Relaxed structures: P-3m1 La2O2S(0001) on I41/amd LuPO4(100)

6 cells of La2O2S(0001) on 2 of LuPO4(100), with [1-100] along [010]; the film is strained by −2.5% and −4.2% in the plane and +3.0% along its normal. The learned potential PET-MAD placed the film on the substrate, for up to three pairs of terminations. DFT then relaxed up to 6 Å on each side of the interface, with the rest of the substrate held and the rest of the film rigid, and the same atoms of each slab alone.

The interface (36 La, 24 Lu, 132 O, 24 P and 18 S atoms), relaxed in r2SCAN+rVV10:
234
Lattice="0 6.7079 0 -11.8254 0 0 0 0 53.76" pbc="T T F"
O -6.38 0.002 6.8
O -0.467 0.002 6.8
O -6.926 3.353 6.8
O -1.014 3.353 6.8
P -7.396 0 7.912
P -1.483 0 7.912
O -8.406 1.177 7.906
O -2.493 1.177 7.906
O -10.811 2.176 7.903
O -4.899 2.176 7.903
P -11.821 3.354 7.911
P -5.908 3.354 7.911
O -10.811 4.531 7.901
O -4.898 4.531 7.901
O -8.406 5.53 7.902
O -2.493 5.53 7.902
Lu -10.427 0.001 8.053
Lu -4.514 0.001 8.053
Lu -8.789 3.356 8.055
Lu -2.876 3.356 8.055
O -6.792 3.354 9.203
O -0.879 3.354 9.203
O -6.51 6.707 9.203
O -0.597 6.707 9.203
O -9.369 3.355 10.189
O -3.456 3.355 10.189
O -9.85 6.706 10.19
O -3.937 6.706 10.19
P -8.885 0 11.387
Lu -5.936 0.003 11.367
P -2.972 0 11.387
Lu -0.023 0.003 11.367
O -7.927 1.197 11.385
O -2.014 1.197 11.385
O -11.291 2.158 11.386
O -5.379 2.158 11.386
P -10.332 3.355 11.388
Lu -7.365 3.357 11.367
P -4.419 3.355 11.388
Lu -1.453 3.357 11.367
O -11.291 4.551 11.388
O -5.379 4.551 11.388
O -7.926 5.511 11.387
O -2.013 5.511 11.387
O -9.832 0 12.593
O -3.919 0 12.593
O -9.385 3.354 12.593
O -3.472 3.354 12.593
O -6.428 0 13.556
O -0.516 0 13.556
O -6.875 3.354 13.556
O -0.963 3.354 13.556
Lu -10.347 0 14.751
P -7.391 0 14.751
Lu -4.435 0 14.751
P -1.478 0 14.751
O -8.353 1.196 14.751
O -2.441 1.196 14.751
O -10.863 2.158 14.751
O -4.95 2.158 14.751
Lu -8.869 3.354 14.751
P -5.913 3.354 14.751
Lu -2.956 3.354 14.751
P 0 3.354 14.751
O -10.863 4.55 14.751
O -4.95 4.55 14.751
O -8.353 5.512 14.751
O -2.441 5.512 14.751
O -6.428 0 15.947
O -0.516 0 15.947
O -6.875 3.354 15.947
O -0.963 3.354 15.947
O -9.832 0 16.91
O -3.919 0 16.91
O -9.385 3.354 16.91
O -3.472 3.354 16.91
P -8.869 0 18.105
Lu -5.913 0 18.105
P -2.956 0 18.105
Lu 0 0 18.105
O -7.907 1.196 18.105
O -1.994 1.196 18.105
O -11.31 2.158 18.105
O -5.397 2.158 18.105
P -10.347 3.354 18.105
Lu -7.391 3.354 18.105
P -4.435 3.354 18.105
Lu -1.478 3.354 18.105
O -11.31 4.55 18.105
O -5.397 4.55 18.105
O -7.907 5.512 18.105
O -1.994 5.512 18.105
O -9.832 0 19.301
O -3.919 0 19.301
O -9.385 3.354 19.301
O -3.472 3.354 19.301
O -6.428 0 20.264
O -0.516 0 20.264
O -6.875 3.354 20.264
O -0.963 3.354 20.264
Lu -10.352 0.003 21.447
Lu -2.953 3.348 21.444
O -8.365 5.516 21.448
P -7.395 0.003 21.46
O -8.355 1.204 21.454
O -2.457 1.188 21.467
O -10.848 2.162 21.468
O -4.953 2.155 21.468
P -11.823 3.352 21.462
Lu -8.862 3.36 21.469
P -5.916 3.357 21.467
O -4.941 4.549 21.459
O -10.858 4.55 21.471
O -2.449 5.509 21.471
Lu -4.44 6.705 21.477
P -1.48 6.705 21.466
O -0.518 0.001 22.661
O -0.97 3.338 22.65
O -6.881 3.375 22.663
O -6.439 6.702 22.665
O -9.807 0.023 23.572
O -3.472 3.314 23.588
O -9.331 3.41 23.672
O -3.919 6.673 23.701
O -5.479 2.132 24.74
P -4.467 3.293 24.747
O -11.352 4.563 24.735
P -8.891 0.006 24.79
O -1.977 1.198 24.805
O -11.243 2.142 24.76
Lu -1.458 3.34 24.821
P -10.358 3.396 24.812
O -5.369 4.54 24.792
O -7.909 5.52 24.848
Lu -0.006 0.014 24.851
O -7.945 1.214 24.888
Lu -7.39 3.372 24.882
O -1.969 5.489 24.888
Lu -5.915 6.689 24.865
P -2.927 6.695 24.869
O -3.59 3.212 25.992
O -9.883 6.582 25.958
O -9.518 3.436 26.114
O -3.768 0.042 26.156
O -0.744 3.138 26.853
O -6.299 6.522 26.936
O -0.536 0.299 27.009
O -6.817 3.678 26.99
La -8.42 5.283 27.816
La -10.668 1.708 27.869
La -2.482 1.882 27.857
La -4.788 4.981 27.92
O -8.669 0.777 27.958
La -6.726 1.712 28.229
O -2.82 4.078 28.194
La -0.856 5.052 28.217
S -8.697 3.047 29.943
S -10.63 6.184 29.947
S -2.781 6.429 29.947
S -4.755 2.805 30.008
S -0.651 2.765 30.042
S -6.613 6.118 30.049
La -8.656 0.624 31.971
La -4.708 0.62 31.996
La -0.766 0.616 31.993
La -10.613 3.979 31.986
La -6.687 3.968 31.997
La -2.743 3.974 31.969
O -10.622 1.723 32.659
O -6.68 1.723 32.659
O -2.738 1.723 32.659
O -8.651 5.077 32.659
O -4.709 5.077 32.659
O -0.767 5.077 32.659
O -8.651 0.627 34.474
O -4.709 0.627 34.474
O -0.767 0.627 34.474
O -10.622 3.981 34.474
O -6.68 3.981 34.474
O -2.738 3.981 34.474
La -10.622 1.734 35.146
La -6.68 1.734 35.146
La -2.738 1.734 35.146
La -8.651 5.088 35.146
La -4.709 5.088 35.146
La -0.767 5.088 35.146
S -8.651 2.853 37.137
S -4.709 2.853 37.137
S -0.767 2.853 37.137
S -10.621 6.207 37.137
S -6.68 6.207 37.137
S -2.738 6.207 37.137
La -8.651 0.617 39.13
La -4.709 0.617 39.13
La -0.767 0.617 39.13
La -10.622 3.971 39.13
La -6.68 3.971 39.13
La -2.738 3.971 39.13
O -10.622 1.723 39.801
O -6.68 1.723 39.801
O -2.738 1.723 39.801
O -8.651 5.077 39.801
O -4.709 5.077 39.801
O -0.767 5.077 39.801
O -8.651 0.627 41.615
O -4.709 0.627 41.615
O -0.767 0.627 41.615
O -10.622 3.981 41.615
O -6.68 3.981 41.615
O -2.738 3.981 41.615
La -10.627 1.729 42.283
La -6.685 1.729 42.283
La -2.743 1.729 42.283
La -8.656 5.083 42.283
La -4.714 5.083 42.283
La -0.772 5.083 42.283
S -8.655 2.848 44.281
S -4.713 2.848 44.281
S -0.771 2.848 44.281
S -10.626 6.202 44.281
S -6.684 6.202 44.281
S -2.742 6.202 44.281
La -8.655 0.608 46.287
La -4.714 0.608 46.287
La -0.772 0.608 46.287
La -10.626 3.962 46.287
La -6.685 3.962 46.287
La -2.743 3.962 46.287
O -10.626 1.715 46.915
O -6.684 1.715 46.915
O -2.742 1.715 46.915
O -8.655 5.069 46.915
O -4.713 5.069 46.915
O -0.771 5.069 46.915

The strained slab of P-3m1 La2O2S(0001) alone (36 La, 36 O and 18 S atoms), relaxed in r2SCAN+rVV10:
90
Lattice="0 6.7079 0 -11.8254 0 0 0 0 33.6" pbc="T T F"
O -8.663 0.64 7.032
O -4.72 0.64 7.032
O -0.779 0.639 7.032
O -10.634 3.993 7.032
O -6.692 3.993 7.032
O -2.751 3.994 7.032
La -10.634 1.748 7.665
La -6.693 1.748 7.665
La -2.751 1.748 7.665
La -8.663 5.102 7.665
La -4.721 5.102 7.665
La -0.78 5.102 7.665
S -8.663 2.863 9.656
S -4.721 2.863 9.656
S -0.78 2.863 9.656
S -10.634 6.217 9.656
S -6.693 6.217 9.656
S -2.751 6.217 9.656
La -8.664 0.623 11.648
La -4.722 0.623 11.648
La -0.78 0.623 11.648
La -10.635 3.977 11.648
La -6.693 3.976 11.648
La -2.751 3.976 11.648
O -10.635 1.726 12.323
O -6.693 1.726 12.323
O -2.751 1.726 12.323
O -8.664 5.079 12.323
O -4.722 5.079 12.323
O -0.78 5.079 12.323
O -8.664 0.63 14.138
O -4.722 0.63 14.138
O -0.78 0.63 14.138
O -10.635 3.984 14.138
O -6.693 3.984 14.138
O -2.751 3.984 14.138
La -10.635 1.736 14.809
La -6.693 1.736 14.809
La -2.751 1.736 14.809
La -8.664 5.09 14.809
La -4.722 5.09 14.809
La -0.78 5.09 14.809
S -8.663 2.856 16.801
S -4.722 2.856 16.801
S -0.78 2.856 16.801
S -10.634 6.21 16.801
S -6.693 6.21 16.801
S -2.751 6.21 16.801
La -8.664 0.62 18.793
La -4.722 0.62 18.793
La -0.78 0.62 18.793
La -10.634 3.974 18.793
La -6.693 3.974 18.793
La -2.751 3.974 18.793
O -10.635 1.726 19.464
O -6.693 1.726 19.464
O -2.751 1.726 19.464
O -8.664 5.079 19.464
O -4.722 5.079 19.464
O -0.78 5.079 19.464
O -8.664 0.63 21.279
O -4.722 0.63 21.279
O -0.78 0.63 21.279
O -10.635 3.984 21.279
O -6.693 3.984 21.279
O -2.751 3.984 21.279
La -10.64 1.732 21.947
La -6.698 1.732 21.947
La -2.756 1.732 21.947
La -8.669 5.086 21.947
La -4.727 5.086 21.947
La -0.785 5.086 21.947
S -8.667 2.85 23.945
S -4.726 2.85 23.945
S -0.784 2.85 23.945
S -10.638 6.204 23.945
S -6.697 6.204 23.945
S -2.755 6.204 23.945
La -8.668 0.611 25.951
La -4.727 0.611 25.951
La -0.785 0.611 25.951
La -10.639 3.965 25.951
La -6.697 3.965 25.951
La -2.756 3.965 25.951
O -10.639 1.718 26.579
O -6.697 1.718 26.579
O -2.755 1.718 26.579
O -8.668 5.072 26.579
O -4.726 5.072 26.579
O -0.784 5.072 26.579
